Relaxed structures: amorphous Sn39In24Ga21Zn16 oxide

A learned potential made each cell by melting and quenching, and DFT then relaxed it at 0 K.

A cell of the glass, with its volume free (Ga8In10O63Sn15Zn6), relaxed in r2SCAN+rVV10:
102
Lattice="10.8731 0 0 0 10.8731 0 0 0 10.8731" pbc="T T T"
O 10.201 2.316 0.166
Sn 9.809 4.273 0.185
O 0.588 7.855 0.196
O 5.478 2.881 0.312
Sn 6.351 7.38 0.265
O 10.209 10.331 0.5
O 7.962 3.895 0.73
O 0.944 4.532 0.749
O 2.612 9.468 0.69
Zn 1.901 1.426 0.776
O 9.756 6.156 0.959
In 4.392 10.459 1.054
O 5.935 5.578 1.23
O 2.707 6.61 1.303
O 7.882 8.187 1.432
O 7.931 10.797 1.705
Ga 4.474 2.832 1.844
Sn 0.75 6.473 1.841
In 9.579 1.16 1.852
O 5.246 8.17 1.917
O 3.443 1.298 1.966
O 0.757 1.566 2.417
O 3.502 4.264 2.383
In 7.223 4.424 2.709
In 4.317 6.238 2.724
In 1.646 3.573 2.844
O 5.472 10.756 2.761
Zn 9.063 7.35 2.885
Sn 6.824 9.333 2.877
O 5.927 2.827 3.05
O 0.077 7.862 3.073
O 8.902 2.604 3.206
O 0.495 5.14 3.437
O 8.685 5.541 3.556
O 2.531 9.889 3.779
Ga 5.971 1.257 3.945
O 5.875 5.566 4.037
O 7.831 8.193 4.118
Sn 1.542 0.708 4.166
O 2.902 6.74 4.187
Zn 1.598 8.18 4.265
O 7.515 0.32 4.455
O 2.188 2.577 4.55
Ga 9.959 5.007 4.716
O 10.513 0.323 4.753
Sn 8.988 1.851 5.048
O 5.741 9.112 5.024
Zn 6.411 7.147 5.071
O 4.702 1.13 5.21
In 3.903 10.006 5.424
O 10.29 3.36 5.617
Zn 6.06 4.353 5.704
Zn 2.978 5.523 5.7
O 7.337 2.844 5.938
O 2.305 0.552 6.029
Ga 3.467 2.309 5.999
O 4.165 4.041 6.044
O 1.052 8.75 6.098
Sn 7.293 9.987 6.175
O 9.022 8.976 6.322
Ga 10.518 10.038 6.344
O 9.313 5.661 6.402
O 8.777 0.697 6.69
O 1.141 5.487 6.714
O 6.522 6.061 6.721
O 3.394 6.929 7.089
O 6.27 0.381 7.478
Sn 10.46 4.382 7.495
In 8.411 7.272 7.523
O 3.84 9.673 7.451
Sn 1.466 7.38 7.558
O 6.75 8.598 7.61
O 0.236 0.145 7.81
Sn 7.533 1.893 7.822
O 3.384 1.967 7.875
In 2.368 0.082 8.138
In 5.008 6.163 8.173
O 9.248 2.865 8.307
O 10.457 7.557 8.256
O 0.83 3.283 8.72
O 6.348 3.112 8.847
In 5.399 9.751 8.752
O 1.853 8.925 9.069
Sn 10.394 1.409 9.204
O 4.082 4.529 9.223
O 9.856 5.275 9.338
O 1.873 6.263 9.392
O 8.507 0.552 9.459
Sn 4.499 2.406 9.454
O 6.697 5.968 9.625
Sn 2.138 4.359 9.823
O 4.636 7.642 9.841
O 8.474 8.074 9.805
O 4.376 0.406 9.936
O 1.284 0.612 10.026
Ga 10.058 7.096 10.036
Ga 6.469 4.342 10.543
Sn 2.76 7.718 10.517
O 2.877 2.785 10.706
O 6.293 9.495 10.653
Ga 0.927 9.723 10.678
Sn 8.312 9.85 10.801

A cell of the glass, with its volume free (Ga8In8O60Sn15Zn6), relaxed in r2SCAN+rVV10:
97
Lattice="10.7196 0 0 0 10.7196 0 0 0 10.7196" pbc="T T T"
O 9.372 5.246 0.129
O 4.023 7.732 0.115
O 8.558 8.267 0.075
O 4.383 1.579 0.206
O 1.111 5.576 0.156
Ga 5.165 3.154 0.422
In 2.406 1.3 0.721
In 3.063 5.836 0.709
Sn 10.262 9.584 0.705
O 6.979 2.928 0.762
O 8.481 0.272 0.885
O 7.047 5.76 0.953
Sn 2.673 8.93 0.983
Zn 7.14 9.439 1.049
Sn 0.126 4.085 1.078
O 4.276 4.352 1.516
Sn 8.776 6.748 1.464
O 1.27 10.356 1.654
O 2.389 7.306 2.124
Sn 8.035 1.904 2.171
O 9.996 2.648 2.205
Zn 5.727 5.591 2.315
O 9.905 8.378 2.268
O 1.692 4.443 2.472
O 10.006 5.513 2.622
O 3.66 10.031 2.568
O 2.535 1.812 2.764
O 6.77 9.422 2.83
O 6.042 1.536 3.001
O 7.568 3.655 3.232
Ga 5.315 10.549 3.245
O 5.137 7.13 3.323
In 1.139 6.347 3.408
O 7.943 6.772 3.442
Ga 2.191 0.101 3.572
Sn 3.048 3.538 3.699
O 8.643 1.097 3.899
O 4.961 4.563 3.969
Ga 6.689 8.067 4.116
Zn 10.107 9.18 4.125
O 0.455 0.079 4.166
Sn 8.654 5.026 4.202
In 10.482 2.044 4.25
Sn 6.143 3.004 4.613
O 2.585 5.313 4.788
O 0.45 7.643 4.808
O 4.203 2.424 5.018
O 10.173 4.096 5.044
O 5.67 9.971 4.988
Sn 4.441 6.332 5.075
O 1.605 2.687 5.191
Zn 7.558 0.166 5.281
O 8.523 9.212 5.318
O 3.28 7.963 5.446
O 2.865 10.702 5.356
O 7.251 4.625 5.592
O 6.166 7.315 5.702
O 6.874 1.815 5.986
In 1.173 4.494 6.345
Ga 1.536 7.904 6.351
Sn 4.259 9.546 6.363
Sn 2.91 1.7 6.512
O 4.774 5.689 7.025
Ga 9.205 8.863 7.025
O 0.302 9.127 7.127
In 6.987 6.03 7.203
O 1.252 6.345 7.232
O 2.964 3.486 7.429
O 4.261 0.582 7.466
Zn 7.689 2.682 7.451
O 9.354 1.604 7.742
O 8.482 7.363 7.793
O 2.847 8.616 7.852
O 5.425 8.928 7.871
O 1.53 1.167 7.96
O 0.267 4.151 8.171
O 7.84 4.414 8.237
Ga 4.182 4.482 8.315
O 8.304 9.821 8.388
In 1.383 9.89 8.764
Sn 0.147 2.355 8.877
Sn 4.363 7.502 8.855
O 6.73 1.546 8.986
Zn 0.981 5.808 9.022
O 6.25 6.791 9.129
Ga 7.341 8.347 9.112
O 3.258 5.811 9.25
In 5.059 0.293 9.353
Sn 8.476 0.796 9.47
O 5.468 4.047 9.561
O 10.49 0.202 9.885
O 9.208 2.696 10.156
Sn 7.688 4.332 10.181
O 6.227 9.536 10.19
O 2.996 10.331 10.196
O 0.98 8.51 10.445
O 1.218 2.754 10.614

A cell of the glass, with its volume free (Ga8In10O63Sn15Zn6), relaxed in r2SCAN+rVV10:
102
Lattice="10.8705 0 0 0 10.8705 0 0 0 10.8705" pbc="T T T"
Sn 1.587 10.517 0.04
Ga 6.743 0.279 0.137
Ga 10.014 1.2 0.059
O 4.997 7.392 0.267
Ga 7.467 4.993 0.508
O 9.466 5.425 0.486
O 9.382 8.243 0.517
O 10.36 2.96 0.564
In 7.239 8.108 0.563
Sn 3.977 9.06 0.661
O 3.368 3.595 0.847
O 1.88 8.687 0.995
O 3.303 0.106 1.088
O 8.332 0.743 1.138
Zn 10.679 6.792 1.097
O 5.861 9.799 1.221
O 5.752 1.656 1.394
O 0.068 0.173 1.561
O 7.903 3.636 1.637
O 6.93 6.325 1.733
Ga 9.823 4.054 1.988
O 0.718 4.999 2.185
Ga 7.399 2.037 2.259
Zn 4.972 6.546 2.268
In 9.653 9.462 2.261
O 1.785 2.118 2.485
Sn 2.542 4.008 2.64
O 3.945 8.408 2.612
O 0.051 7.842 2.692
O 7.812 8.63 2.717
Ga 1.951 8.459 2.934
In 3.494 0.889 2.976
O 3.676 5.568 3.218
O 9.735 2.645 3.348
Sn 0.257 1.198 3.352
O 9.121 5.185 3.418
In 5.917 9.297 3.45
O 4.076 2.807 3.597
In 7.87 6.747 3.716
O 1.816 10.193 3.775
O 9.836 10.638 4.035
O 7.073 2.303 4.09
In 0.086 5.99 4.105
O 5.947 7.288 4.245
O 4.767 10.794 4.24
O 1.772 7.266 4.348
O 1.765 4.396 4.574
O 6.783 4.833 4.823
Sn 5.419 3.232 4.964
Sn 8.556 3.547 5.015
O 1.207 1.463 5.103
O 7.178 9.963 5.123
Sn 2.889 5.963 5.254
O 9.823 7.284 5.327
O 10.175 4.477 5.662
Sn 1.531 10.413 5.811
Sn 8.874 10.786 5.827
O 4.353 4.71 5.85
O 8.994 1.872 6.097
Sn 5.696 6.308 6.065
In 0.877 3.325 6.153
O 4 7.365 6.191
In 5.495 10.754 6.228
O 5.249 1.958 6.523
O 1.483 8.622 6.741
O 7.391 7.105 6.781
O 3.255 10.733 6.848
O 10.654 10.684 6.818
O 1.49 5.778 6.902
O 7.644 3.813 6.969
Sn 10.699 7.287 7.108
O 7.619 10.85 7.491
Zn 3.506 1.763 7.628
O 1.622 2.299 7.684
O 5.418 9.179 7.655
O 9.269 8.531 7.941
In 3.329 8.646 7.87
O 5.691 5.468 7.988
In 7.728 2.064 8.097
Sn 7.733 5.507 8.113
O 9.735 5.596 8.233
Sn 7.307 8.82 8.18
Zn 0.257 1.013 8.351
Ga 1.816 5.995 8.778
O 3.449 6.755 9.012
O 0.669 7.444 9.002
O 9.625 2.131 9.106
O 3.852 2.681 9.247
O 7.097 7.049 9.491
Ga 5.136 6.221 9.629
O 6.439 1.644 9.741
O 7.959 4.193 9.668
O 1.12 4.586 9.707
Zn 10.101 8.641 9.681
O 3.12 9.667 9.727
Sn 10.023 4.154 9.781
O 10.614 10.46 9.913
O 7.373 9.696 9.995
O 1.226 1.438 10.197
Zn 2.18 3.049 10.215
Sn 5.056 2.859 10.766
O 5.662 4.769 10.757

A cell of the glass, with its volume free (Ga9In9O63Sn15Zn6), relaxed in r2SCAN+rVV10:
102
Lattice="10.9088 0 0 0 10.9088 0 0 0 10.9088" pbc="T T T"
O 1.906 3.926 0.1
O 6.438 9.87 0.067
O 7.083 4.637 0.24
O 8.125 7.259 0.193
O 10.73 5.687 0.329
O 6.786 2.047 0.548
O 3.226 0.361 0.553
O 9.827 2.78 0.603
Sn 2.28 2.097 0.752
Ga 5.622 3.518 0.824
Ga 1.7 5.716 0.868
Sn 8.08 9.168 0.892
O 0.783 10.238 0.992
Zn 4.879 10.366 1.083
O 1.377 7.6 1.248
Ga 9.383 6.533 1.327
Zn 5.251 6.778 1.491
O 9.162 0.049 1.68
O 3.702 2.681 2.071
O 3.393 6.245 2.132
O 9.54 8.246 2.08
O 0.881 1.835 2.203
In 10.47 3.692 2.333
O 4.495 8.777 2.326
In 7.402 0.999 2.405
O 5.348 4.494 2.388
O 5.38 0.587 2.637
O 1.381 4.814 2.575
O 9.115 5.302 2.622
Sn 10.675 9.764 2.645
O 7.233 9.678 2.739
Sn 2.673 8.063 2.785
O 6.538 6.936 2.93
O 7.867 2.871 3.139
Sn 3.32 4.448 3.142
In 7.169 4.966 3.394
Sn 3.995 1.382 3.706
O 1.096 8.758 3.715
Sn 6.046 8.603 3.96
O 2.58 0.117 4.297
O 10.322 10.808 4.308
In 0.897 1.474 4.369
O 2.712 2.877 4.421
O 10.33 3.1 4.361
O 3.4 7.961 4.654
Ga 8.513 2.684 4.885
O 4.194 4.945 4.916
O 7.909 0.813 5.016
O 5.162 10.027 5.228
O 5.142 1.943 5.271
O 7.479 4.291 5.381
O 7.67 8.911 5.449
O 5.621 7.213 5.587
Ga 9.143 10.115 5.581
O 1.628 5.751 5.735
Ga 6.232 0.53 5.783
In 3.075 9.678 5.901
Zn 3.927 3.332 5.987
Sn 3.634 6.506 6.025
In 0.293 4.029 6.194
O 0.856 2.097 6.335
O 9.862 5.606 6.511
O 10.346 8.662 6.479
O 9.082 2.816 6.755
Sn 0.499 7.026 6.806
Sn 6.776 7.908 7.035
O 2.455 7.899 7.162
Sn 8.164 4.607 7.284
O 9.522 10.859 7.262
O 2.686 0.023 7.459
O 6.691 0.709 7.574
Ga 8.458 1.377 7.762
Zn 1.831 1.776 7.83
O 3.54 2.887 7.776
O 4.076 5.795 7.868
O 7.145 6.179 7.959
O 5.14 8.576 8.08
O 0.975 4.568 8.246
O 7.844 8.908 8.362
O 7.061 3.251 8.511
Sn 9.868 9.195 8.466
O 10.689 7.217 8.714
In 5.321 2.177 8.759
O 9.109 4.599 9.142
Zn 6.265 10.035 9.062
In 2.918 4.398 9.168
Sn 3.902 7.378 9.187
O 0.877 9.653 9.192
O 4.73 0.326 9.299
Ga 10.719 5.443 9.399
O 8.93 1.477 9.506
Sn 2.827 10.705 9.458
O 1.471 1.409 9.791
Zn 7.003 6.186 9.94
O 2.405 6.274 10.037
O 4.447 3.33 10.311
O 3.12 8.893 10.275
Sn 8.215 3.169 10.375
O 9.462 9.703 10.356
O 5.243 6.774 10.512
Ga 1.224 8.772 10.777
In 10.344 0.745 10.897

A cell of the glass, with its volume free (Ga7In9O61Sn15Zn7), relaxed in r2SCAN+rVV10:
99
Lattice="10.7459 0 0 0 10.7459 0 0 0 10.7459" pbc="T T T"
O 2.054 3.532 0.063
O 5.337 2.879 0.153
Sn 1.62 1.536 0.422
Sn 8.577 6.371 0.352
O 5.395 10.418 0.389
Sn 9.447 10.661 0.612
O 7.508 8.159 0.706
O 7.954 2.855 0.845
In 0.875 5.136 0.912
O 4.543 5.231 1.014
Sn 0.793 8.362 1.016
O 2.193 9.997 1.013
Sn 6.414 4.204 1.284
O 10.188 6.874 1.497
O 7.686 0.225 1.611
O 10.343 1.312 1.738
O 4.791 8.182 1.762
Sn 6.406 9.456 1.977
Ga 9.31 2.841 2.095
O 7.94 5.353 2.092
O 2.395 1.717 2.185
O 10.235 9.506 2.174
O 0.12 3.799 2.263
Zn 3.713 6.405 2.386
O 1.938 7.815 2.647
O 2.168 5.185 2.727
In 3.253 9.485 2.905
O 6.254 3.168 3.016
O 5.422 0.144 3.244
Zn 9.427 8.039 3.283
Sn 1.778 3.218 3.391
Zn 10.202 0.269 3.62
O 5.183 5.848 3.6
Ga 6.765 1.449 3.724
O 7.214 8.456 3.732
Ga 8.511 5.096 3.81
O 8.904 3.268 3.919
O 3.667 3.047 4.047
In 1.121 6.318 4.199
O 9.78 6.347 4.155
O 8.273 0.574 4.3
Ga 5.717 7.413 4.439
O 4.19 8.414 4.44
O 0.545 1.747 4.463
Zn 4.179 1.203 4.579
O 2.651 10.606 4.603
Sn 5.333 4.088 4.658
O 9.975 9.363 4.742
O 1.124 4.289 5.123
O 7.212 5.07 5.126
O 5.933 2.169 5.345
Sn 8.137 9.577 5.478
O 1.35 7.69 5.63
Ga 1.562 0.949 5.818
In 9.988 3.177 5.77
In 2.907 8.95 6.021
O 4.107 4.815 6.105
O 3.163 1.808 6.326
O 6.004 7.258 6.264
O 6.544 10.261 6.341
O 8.655 7.77 6.416
Zn 10.657 8.584 6.591
Zn 7.001 1.405 6.887
In 2.376 3.828 6.851
Sn 7.723 6.095 6.862
O 9.48 4.979 6.963
O 0.991 10.433 7.022
O 8.842 1.94 7.055
O 0.701 2.349 7.16
Ga 4.876 5.98 7.33
O 3.605 7.391 7.268
Zn 5.515 9.012 7.428
O 9.225 9.95 7.421
O 3.908 10.094 7.486
O 6.404 5.084 7.845
Sn 10.256 0.842 8.023
Sn 4.011 1.241 8.073
O 1.603 5.188 8.286
O 0.592 7.628 8.29
O 5.926 1.319 8.506
O 3.639 3.174 8.456
Sn 10.445 5.808 8.503
Sn 2.463 7.067 8.859
O 6.387 8.274 8.913
O 8.75 6.847 9.029
In 8.337 8.918 9.012
O 4.136 5.823 9.198
O 8.338 0.261 9.699
O 3.055 0.83 9.838
O 3.696 8.344 9.864
O 0.105 1.069 9.952
Sn 3.894 4.072 10.194
O 10.002 4.982 10.298
O 10.228 9.104 10.333
In 6.66 1.283 10.508
In 5.471 7.223 10.482
O 6.822 5.564 10.562
Ga 3.71 9.986 10.57
O 1.71 6.819 10.742

A cell of the glass, with its volume free (Ga8In10O63Sn15Zn6), relaxed in r2SCAN+rVV10:
102
Lattice="10.887 0 0 0 10.887 0 0 0 10.887" pbc="T T T"
O 9.801 2.53 0.104
Zn 9.507 4.527 0.364
O 1.865 2.962 0.478
In 2.757 9.465 0.488
Sn 8.216 1.276 0.627
O 5.12 6.461 0.748
O 1.113 0.383 0.783
O 6.4 0.382 0.839
Zn 10.62 9.751 0.931
O 10.724 6.215 1.158
Ga 1.669 6.217 1.444
O 4.76 9.057 1.428
Sn 6.664 5.269 1.562
O 3.851 1.462 1.821
O 5.957 3.391 1.844
O 2.495 7.845 1.837
Sn 1.835 1.771 2.106
O 8.619 4.689 2.222
O 7.529 7.056 2.197
Ga 4.251 7.388 2.301
Ga 5.856 10.29 2.261
O 8.61 1.281 2.569
O 2.629 5.166 2.559
O 10.456 8.824 2.597
O 0.371 3.154 2.706
In 9.58 6.87 2.861
Sn 4.858 2.519 3.233
O 5.338 5.961 3.157
In 9.248 3.046 3.291
O 7.018 9.453 3.488
O 1.312 0.527 3.618
O 5.786 0.771 3.611
O 2.81 2.722 3.855
Sn 1.458 4.346 3.952
Sn 6.629 7.453 3.988
O 4.704 8.211 4.058
O 0.214 5.931 4.156
In 0.407 9.639 4.284
O 8.434 7.351 4.773
O 5.298 3.572 4.899
Zn 4.415 5.461 4.872
O 2.154 8.471 4.951
O 8.525 3.819 5.092
Sn 6.976 10.761 5.057
O 3.709 0.38 5.286
Sn 1.916 1.405 5.387
O 0.47 3.047 5.4
O 2.589 5.349 5.423
O 6.153 6.096 5.625
O 8.845 10.222 5.562
O 10.671 8.192 5.658
Sn 3.865 9.238 5.671
Sn 1.19 6.855 5.82
Ga 6.924 4.41 5.966
O 6.853 1.541 6.082
O 0.718 10.856 6.137
Ga 8.995 8.417 6.267
O 5.827 9.563 6.286
In 4.819 2.004 6.514
Sn 9.884 4.036 6.615
O 2.862 2.517 6.733
O 4.134 7.526 6.818
O 0.409 5.341 6.946
Zn 6.05 7.445 7.099
In 9.822 0.453 7.179
Zn 2.07 4.185 7.258
O 8.248 5.074 7.283
O 6.032 3.626 7.461
O 3.162 9.958 7.548
O 9.358 2.44 7.631
O 7.877 7.864 7.649
O 1.47 7.504 7.881
O 9.997 9.25 7.962
O 8.014 0.112 8.245
In 7.312 2.055 8.229
In 1.187 9.619 8.247
O 5.279 1.138 8.434
O 3.382 5.21 8.361
Ga 3.208 7.026 8.352
O 0.439 0.602 8.75
Sn 4.703 10.171 8.797
O 1.317 3.419 8.941
Zn 5.243 4.641 8.916
O 6.058 6.452 8.919
Sn 8.135 6.097 9.031
Sn 8.387 9.365 9.264
O 9.954 5.273 9.41
O 3.84 8.263 9.636
O 6.313 9.176 9.617
In 0.198 6.923 9.896
Sn 0.621 1.955 10.117
Ga 2.604 4.238 10.056
O 8.91 7.655 10.136
O 4.337 3.624 10.242
O 3.688 0.095 10.306
O 7.086 2.346 10.25
Ga 5.487 7.646 10.334
O 0.945 8.868 10.341
O 2.05 5.962 10.518
O 7.558 5.048 10.662
In 5.024 1.8 10.853
O 9.08 10.456 10.863
